Relaxed structures: InAs0.6875P0.3125/In0.6875Ga0.3125P0.6875Sb0.3125 on InAs(001)

Each layer is strained to the substrate's lattice, and an alloy is one quasirandom cell.

Bulk In0.6875Ga0.3125P0.6875Sb0.3125, strained in its (001) plane (5 Ga, 11 In, 11 P and 5 Sb atoms), relaxed in r2SCAN+rVV10:
32
Lattice="8.6069 0 0 0 8.6069 0 0 0 11.5797" pbc="T T T"
In 4.379 4.295 0.5
Ga 4.318 0.054 0.636
In 8.49 4.139 0.604
In 0.005 0.112 0.751
P 2.3 0.112 2.046
P 6.318 0.078 2.006
P 6.41 4.214 2.062
Sb 2.16 4.265 2.132
In 6.4 6.473 3.312
In 2.213 6.644 3.492
In 6.403 2.114 3.618
In 2.212 2.049 3.792
Sb 8.561 6.512 5.038
P 8.561 2.087 5.11
P 4.37 2.198 5.214
Sb 4.358 6.377 5.183
Ga 4.428 4.139 6.596
In 8.481 4.199 6.588
In 4.32 0.117 6.696
In 8.596 0.091 6.734
P 6.323 4.342 8.045
Sb 2.267 4.257 8.104
P 6.431 8.553 8.094
P 2.182 0.06 8.155
Ga 6.285 6.493 9.311
In 6.413 2.116 9.446
Ga 2.335 6.614 9.424
Ga 2.187 2.011 9.558
P 0.068 2.085 10.726
Sb 8.579 6.466 10.681
P 4.231 2.017 10.837
P 4.342 6.607 10.785

A superlattice of the two layers (18 As, 6 Ga, 42 In, 22 P and 8 Sb atoms), relaxed in r2SCAN:
96
Lattice="8.6069 0 0 0 8.6069 0 0 0 35.2309" pbc="T T T"
In 8.605 4.143 0.651
In 8.517 0.132 0.814
In 4.301 4.144 0.751
In 4.39 0.104 0.865
As 2.122 4.238 2.216
As 6.481 4.245 2.221
As 2.136 0.044 2.252
P 6.47 0.058 2.333
In 2.133 6.435 3.687
In 6.473 6.472 3.666
In 6.466 2.14 3.795
In 2.142 2.155 3.809
As 4.312 6.442 5.174
As 8.597 6.442 5.221
As 4.311 2.162 5.284
As 8.6 2.157 5.307
In 4.306 8.572 6.721
In 4.349 4.337 6.755
In 8.56 4.321 6.785
In -0.001 8.583 6.755
As 2.162 4.324 8.224
P 6.443 4.323 8.23
As 2.163 8.589 8.242
As 6.445 8.589 8.244
In 2.196 2.161 9.713
In 6.415 2.203 9.671
In 6.455 6.407 9.718
In 2.152 6.448 9.76
P 4.318 2.169 11.147
P 4.315 6.444 11.136
P 8.595 6.436 11.146
As 8.597 2.178 11.156
In 4.336 8.599 12.527
In 4.312 4.317 12.567
In 8.603 4.359 12.645
In 8.573 8.56 12.569
As 2.164 8.588 14.023
P 6.441 8.586 13.969
As 2.185 4.338 14.113
As 6.426 4.337 14.125
In 6.433 2.047 15.446
In 2.178 2.128 15.534
In 6.419 6.58 15.541
In 2.19 6.499 15.623
As 8.575 2.11 16.942
As 4.341 2.021 17.03
As 8.577 6.516 17.044
As 4.337 6.61 17.16
In 4.447 4.263 18.414
In 8.447 4.269 18.398
In 0.014 0.059 18.572
Ga 4.315 0.076 18.561
P 2.281 0.126 19.907
P 6.347 0.08 19.869
Sb 2.138 4.253 19.918
P 6.455 4.247 19.965
In 6.403 6.499 21.195
In 2.219 6.622 21.3
In 6.444 2.12 21.465
In 2.179 2.072 21.624
Sb 8.586 6.514 22.875
P 8.565 2.091 22.971
P 4.365 2.206 23.007
Sb 4.339 6.382 23.018
Ga 4.423 4.134 24.399
In 8.483 4.207 24.42
In 4.311 0.135 24.502
In 8.602 0.087 24.567
P 6.314 4.342 25.842
Sb 2.274 4.251 25.913
P 6.423 8.556 25.897
P 2.187 0.065 25.968
Ga 6.273 6.487 27.095
In 6.408 2.126 27.24
Ga 2.338 6.61 27.212
Ga 2.189 2.012 27.364
Sb 8.574 6.448 28.445
P 0.065 2.097 28.509
P 4.231 2.017 28.633
P 4.34 6.597 28.565
In 4.364 4.296 29.864
Ga 4.326 0.036 29.98
In 8.509 4.141 29.978
In 8.591 0.1 30.066
P 2.279 0.086 31.327
P 6.325 0.059 31.345
P 6.407 4.205 31.399
Sb 2.167 4.275 31.525
In 6.423 6.452 32.643
In 2.184 6.686 32.846
In 6.391 2.107 32.938
In 2.207 1.979 33.078
P 8.568 2.07 34.381
Sb 8.548 6.507 34.41
P 4.34 2.079 34.501
Sb 4.366 6.466 34.484
